Relaxed surfaces of Pd39Ca4La6IrAl10 (Pmm2)

Miller indices refer to the conventional cell with roughly a = 20.8 Å, b = 4.2 Å, c = 11.5 Å. A slab's termination, or an adsorbate's site, needn't be the most stable one. Unless it was free, the lattice is the bulk crystal's, which may come from another functional.

A (001) slab (10 Al, 4 Ca, 1 Ir, 6 La and 39 Pd atoms), relaxed in r2SCAN with the first 20 atoms held:
60
Lattice="4.1789 0 0 0 20.8102 0 0 0 25.1018" pbc="T T F"
Ca 0 2.005 11.971
Pd 2.089 4.096 12.038
La 0 6.137 11.978
La 0 10.405 11.999
La 0 14.674 11.978
Pd 2.089 16.714 12.038
Ca 0 18.805 11.971
Pd 2.089 0 12.066
Pd 2.089 8.294 12.069
Pd 2.089 12.516 12.069
Pd 2.089 2.059 14.15
Pd 2.089 18.752 14.15
Ir 0 0 14.218
Pd 0 4.078 14.208
Pd 2.089 6.184 14.22
Pd 0 8.286 14.22
Pd 2.089 10.405 14.22
Pd 0 12.525 14.22
Pd 2.089 14.626 14.22
Pd 0 16.732 14.208
La 0 6.194 7.705
La 0 10.405 7.654
La 0 14.617 7.705
Ca 0 2.018 7.792
Ca 0 18.792 7.792
Pd 2.089 4.189 8.145
Pd 2.089 8.327 8.075
Pd 2.089 12.483 8.075
Pd 2.089 16.622 8.145
Pd 2.089 0 8.238
Pd 2.089 2.104 9.946
Pd 0 4.132 9.93
Pd 2.089 6.267 9.932
Pd 0 8.325 9.931
Pd 2.089 10.405 9.928
Pd 0 12.486 9.931
Pd 2.089 14.543 9.932
Pd 0 16.678 9.93
Pd 2.089 18.706 9.946
Pd 0 0 9.966
Al 2.089 0 15.69
Al 0 1.977 15.718
Al 2.089 4.081 15.733
Al 2.089 16.729 15.733
Al 0 18.833 15.718
Al 0 6.177 15.78
Al 2.089 8.295 15.758
Al 0 10.405 15.793
Al 2.089 12.515 15.758
Al 0 14.633 15.78
Pd 2.089 2.031 17.214
Pd 0 4.074 17.183
Pd 2.089 6.174 17.199
Pd 0 8.286 17.194
Pd 2.089 10.405 17.201
Pd 0 12.524 17.194
Pd 2.089 14.636 17.199
Pd 0 16.737 17.183
Pd 2.089 18.779 17.214
Pd 0 0 17.277

A (001) slab (10 Al, 4 Ca, 1 Ir, 6 La and 39 Pd atoms), relaxed in r2SCAN with the first 20 atoms held:
60
Lattice="4.1789 0 0 0 20.8102 0 0 0 25.1033" pbc="T T F"
Pd 2.089 2.029 10.933
Pd 0 4.053 10.889
Pd 2.089 6.175 10.885
Pd 0 8.284 10.888
Pd 2.089 10.405 10.887
Pd 0 12.526 10.888
Pd 2.089 14.635 10.885
Pd 0 16.757 10.889
Pd 2.089 18.781 10.933
Pd 0 0 10.952
Pd 2.089 8.29 13.034
Pd 2.089 12.52 13.034
Pd 2.089 0 13.094
Pd 2.089 4.08 13.064
La 0 6.128 13.123
La 0 10.405 13.106
La 0 14.682 13.123
Pd 2.089 16.731 13.064
Ca 0 1.998 13.155
Ca 0 18.812 13.155
Ir 0 0 7.939
Pd 2.089 2.051 7.862
Pd 0 4.096 7.902
Pd 2.089 6.181 7.905
Pd 0 8.286 7.915
Pd 2.089 10.405 7.907
Pd 0 12.524 7.915
Pd 2.089 14.629 7.905
Pd 0 16.714 7.902
Pd 2.089 18.759 7.862
Al 2.089 0 9.337
Al 0 1.994 9.345
Al 0 6.176 9.329
Al 0 10.405 9.314
Al 0 14.634 9.329
Al 0 18.816 9.345
Al 2.089 4.08 9.358
Al 2.089 8.294 9.35
Al 2.089 12.516 9.35
Al 2.089 16.73 9.358
Pd 0 0 15.166
Pd 2.089 2.107 15.177
Pd 0 4.13 15.178
Pd 2.089 6.264 15.168
Pd 0 8.321 15.166
Pd 2.089 10.405 15.171
Pd 0 12.489 15.166
Pd 2.089 14.546 15.168
Pd 0 16.68 15.178
Pd 2.089 18.703 15.177
Pd 2.089 0 16.887
Pd 2.089 4.195 16.967
Pd 2.089 8.328 17.023
Pd 2.089 12.482 17.023
Pd 2.089 16.615 16.967
Ca 0 2.021 17.331
Ca 0 18.789 17.331
La 0 6.2 17.404
La 0 10.405 17.449
La 0 14.611 17.404

A (100) slab (10 Al, 4 Ca, 1 Ir, 6 La and 39 Pd atoms), relaxed in r2SCAN with the first 30 atoms held:
60
Lattice="4.1789 0 0 0 11.5437 0 0 0 34.4554" pbc="T T F"
Pd 0 7.273 13.932
Pd 2.089 2.091 13.975
Pd 0 4.262 13.957
Al 2.089 5.769 13.957
Pd 2.089 9.447 13.958
Pd 0 11.542 13.977
La 0 2.032 16.015
Al 0 5.774 16.044
La 0 9.506 16.007
Pd 2.089 4.274 16.063
Pd 2.089 7.269 16.054
Pd 2.089 11.54 16.095
Pd 2.089 2.123 18.173
Pd 0 4.274 18.164
Al 2.089 5.773 18.169
Pd 0 7.271 18.163
Pd 2.089 9.418 18.169
Pd 0 11.54 18.182
La 0 2.053 20.284
Pd 2.089 4.274 20.284
Al 0 5.772 20.284
Pd 2.089 7.27 20.284
La 0 9.489 20.284
Pd 2.089 11.542 20.284
Pd 2.089 2.123 22.394
Pd 0 4.274 22.403
Al 2.089 5.773 22.399
Pd 0 7.271 22.405
Pd 2.089 9.418 22.398
Pd 0 11.54 22.385
Ca 0 2.071 7.717
Ca 0 9.514 7.747
Al 0 5.75 7.835
Pd 2.089 4.318 7.908
Pd 2.089 7.221 7.975
Pd 2.089 0.029 8.202
Pd 2.089 2.23 9.8
Pd 2.089 9.384 9.806
Pd 0 0.026 9.877
Ir 0 4.26 9.862
Al 2.089 5.726 9.949
Pd 0 7.349 9.886
Pd 2.089 0.01 11.908
Ca 0 2.032 11.874
Al 0 5.737 11.858
Pd 2.089 7.319 11.931
Ca 0 9.534 11.87
Pd 2.089 4.196 11.959
Pd 2.089 -0.001 24.49
Pd 2.089 4.271 24.475
Al 0 5.771 24.549
Pd 2.089 7.271 24.478
La 0 2.043 24.583
La 0 9.499 24.586
Pd 0 0.001 26.52
Pd 2.089 2.179 26.497
Pd 2.089 9.365 26.499
Pd 0 4.32 26.564
Al 2.089 5.769 26.639
Pd 0 7.219 26.565

A (201) slab (20 Al, 8 Ca, 2 Ir, 12 La and 78 Pd atoms), relaxed in r2SCAN with the first 70 atoms held:
120
Lattice="4.1789 0 0 0 31.082 0 0 0 32.981" pbc="T T F"
Pd 2.089 4.783 12.413
Ca 0 17.311 12.397
Ir 0 20.322 12.412
Pd 2.089 1.772 12.541
Pd 0 14.404 12.595
La 0 11.533 12.74
Pd 2.089 29.883 12.66
Pd 0 8.429 12.845
Pd 2.089 26.898 12.847
Pd 2.089 23.942 12.943
Al 0 5.895 13.416
Al 2.089 21.403 13.386
Pd 2.089 18.893 13.895
Pd 0 3.364 13.988
Pd 2.089 15.96 13.995
La 0 0.259 14.083
Pd 2.089 12.984 14.167
Pd 0 28.466 14.236
Pd 2.089 10.019 14.286
Pd 2.089 7.008 14.42
Pd 0 22.598 14.463
Ca 0 25.572 14.454
Al 0 20.089 14.87
Al 2.089 4.48 14.988
Pd 0 17.584 15.434
Pd 2.089 1.957 15.549
La 0 14.55 15.471
Pd 2.089 30.019 15.638
Pd 0 11.587 15.718
Pd 2.089 27.103 15.766
La 0 8.657 15.905
Pd 2.089 24.189 15.897
Pd 0 5.589 15.996
Pd 2.089 21.225 15.958
Al 2.089 18.703 16.443
Al 0 3.058 16.567
Pd 2.089 16.183 17.007
Pd 0 0.537 17.105
Pd 2.089 13.173 17.134
Ca 0 28.57 17.147
Pd 2.089 10.181 17.28
Pd 0 25.738 17.294
Pd 2.089 7.187 17.428
Pd 0 19.837 17.432
Ca 0 22.896 17.422
Pd 2.089 4.175 17.561
Al 0 17.31 17.997
Al 2.089 1.657 18.114
Pd 0 14.776 18.568
Pd 2.089 30.224 18.566
La 0 11.707 18.655
Pd 2.089 27.298 18.7
Pd 0 8.773 18.839
Pd 2.089 24.36 18.809
Pd 2.089 21.435 18.907
Pd 2.089 18.414 19.005
Pd 0 2.758 19.139
La 0 5.806 19.093
Al 2.089 15.887 19.575
Al 0 0.235 19.655
Pd 2.089 13.357 20.142
Ca 0 25.885 20.126
Ir 0 28.896 20.141
Pd 2.089 10.346 20.27
Pd 0 22.979 20.324
Pd 2.089 7.375 20.389
La 0 20.107 20.469
Pd 2.089 4.39 20.576
Pd 0 17.004 20.574
Pd 2.089 1.435 20.672
Pd 2.089 24.512 8.057
Al 0 25.602 8.887
Pd 0 23.067 9.43
Pd 2.089 7.623 9.48
Pd 2.089 4.815 9.625
Pd 2.089 1.448 9.804
Pd 2.089 29.758 9.903
Pd 2.089 26.592 9.951
Al 0 8.786 10.256
Al 2.089 24.117 10.442
La 0 3.123 10.729
Pd 0 6.214 10.874
Pd 2.089 21.643 10.882
Pd 0 0.198 11.146
Pd 2.089 18.892 11.166
La 0 28.332 11.235
Pd 2.089 15.732 11.304
Pd 2.089 9.776 11.351
Pd 2.089 12.947 11.405
Pd 0 25.287 11.499
Al 2.089 7.296 11.875
Al 0 22.736 11.917
Al 0 14.467 21.132
Al 2.089 29.955 21.12
Pd 2.089 27.423 21.563
Pd 0 11.921 21.673
Pd 2.089 24.469 21.749
Pd 0 5.902 21.95
La 0 8.97 22.019
Pd 2.089 21.588 22.003
Ca 0 2.989 22.101
Pd 2.089 18.536 22.088
Pd 0 0.032 22.209
Pd 2.089 15.629 22.157
Al 0 28.573 22.571
Al 2.089 12.925 22.703
Pd 2.089 7.174 23.149
Pd 0 26.02 23.094
Pd 0 20.079 23.271
La 0 23.186 23.267
Pd 2.089 4.414 23.516
Pd 0 14.115 23.51
Pd 2.089 1.524 23.629
La 0 17.228 23.59
Pd 2.089 29.684 23.672
Al 2.089 26.994 24.105
Pd 0 3.023 24.833
Ca 0 5.869 24.85
Pd 0 28.141 24.942
Ca 0 0.185 25.147

A (301) slab (20 Al, 8 Ca, 2 Ir, 12 La and 78 Pd atoms), relaxed in r2SCAN with the first 48 atoms held:
120
Lattice="4.1789 0 0 0 40.4026 0 0 0 28.4057" pbc="T T F"
Pd 2.089 29.367 12.008
Pd 0 4.929 12.065
Al 0 33.587 12.077
Pd 0 13.345 12.192
Pd 0 21.755 12.32
Pd 2.089 37.808 12.301
Pd 2.089 18.093 12.594
Ca 0 1.944 12.69
Pd 2.089 26.478 12.746
Al 2.089 6.221 12.841
Pd 2.089 34.91 12.927
La 0 10.481 13.009
Pd 0 31.236 13.11
Pd 2.089 15.162 13.295
Al 0 19.377 13.365
Pd 2.089 23.591 13.43
Pd 0 39.596 13.376
Pd 0 7.498 13.637
La 0 28.265 13.726
Pd 2.089 3.839 13.766
Al 2.089 32.528 13.886
Pd 2.089 12.269 13.98
Ca 0 36.831 14.045
Pd 2.089 20.662 14.137
Pd 0 17.002 14.411
Pd 2.089 0.993 14.457
Pd 0 25.404 14.535
Al 0 5.121 14.625
Pd 0 33.83 14.64
Pd 2.089 9.375 14.734
Pd 2.089 30.162 14.922
La 0 13.973 15.098
Pd 2.089 38.532 15.127
Al 2.089 18.289 15.179
La 0 22.564 15.28
Pd 2.089 6.493 15.395
Ir 0 2.837 15.565
Pd 2.089 27.231 15.623
Al 0 31.457 15.678
Pd 0 11.18 15.798
Pd 2.089 35.68 15.782
Pd 0 19.57 15.956
Ca 0 40.282 16.127
Pd 2.089 15.92 16.212
Al 2.089 4.084 16.315
Pd 2.089 24.323 16.337
Pd 2.089 32.734 16.456
Ca 0 8.381 16.566
Pd 2.089 34.533 8.002
Pd 0 7.218 8.679
Pd 2.089 31.85 8.662
Al 0 35.766 8.702
Pd 0 15.378 8.79
Pd 2.089 0.125 9.038
La 0 4.042 9.122
Al 2.089 8.53 9.242
Pd 2.089 20.14 9.19
La 0 12.567 9.276
Pd 2.089 28.68 9.395
Pd 2.089 36.992 9.542
Ir 0 33.428 9.618
Al 0 21.467 9.708
Pd 2.089 17.281 9.757
Pd 0 1.537 9.9
Pd 2.089 25.989 10.026
Pd 0 9.706 10.051
Ca 0 30.444 10.086
Pd 2.089 5.982 10.273
Pd 2.089 14.276 10.345
Al 2.089 34.645 10.425
Ca 0 38.971 10.462
Pd 2.089 22.693 10.569
Pd 0 19.093 10.796
Pd 2.089 3.156 10.892
Pd 0 27.625 10.935
Al 0 7.302 11.073
Pd 2.089 11.506 11.074
Pd 0 36.029 11.249
La 0 16.167 11.421
Pd 2.089 32.25 11.384
La 0 24.732 11.468
Al 2.089 20.409 11.585
Pd 2.089 0.243 11.707
Pd 2.089 8.593 11.868
Pd 0 29.068 16.68
Pd 2.089 12.96 16.928
Pd 0 37.504 16.901
Al 0 17.178 16.988
Pd 2.089 21.308 17.047
Pd 2.089 1.703 17.249
Pd 0 5.469 17.163
Al 2.089 30.382 17.45
La 0 26.108 17.524
Pd 2.089 10.145 17.587
La 0 34.676 17.707
Pd 2.089 18.499 17.758
Al 0 3.046 18.006
Pd 0 14.765 17.968
Pd 2.089 39.305 18.002
Pd 0 23.169 18.086
Pd 0 31.674 18.233
Pd 2.089 7.248 18.287
Pd 2.089 28.084 18.458
Pd 2.089 36.562 18.565
Ca 0 11.843 18.699
Al 2.089 15.924 18.785
Pd 2.089 4.363 18.864
Pd 0 0.646 19.032
Pd 2.089 24.921 19.025
La 0 20.319 19.068
Pd 0 8.984 19.185
Pd 2.089 33.357 19.199
Al 0 29.285 19.315
Pd 0 17.222 19.395
Pd 2.089 22.218 19.598
La 0 38.298 19.69
Al 2.089 1.817 19.823
Pd 2.089 30.591 19.849
Ca 0 6.225 20.012
Pd 0 3.102 20.414
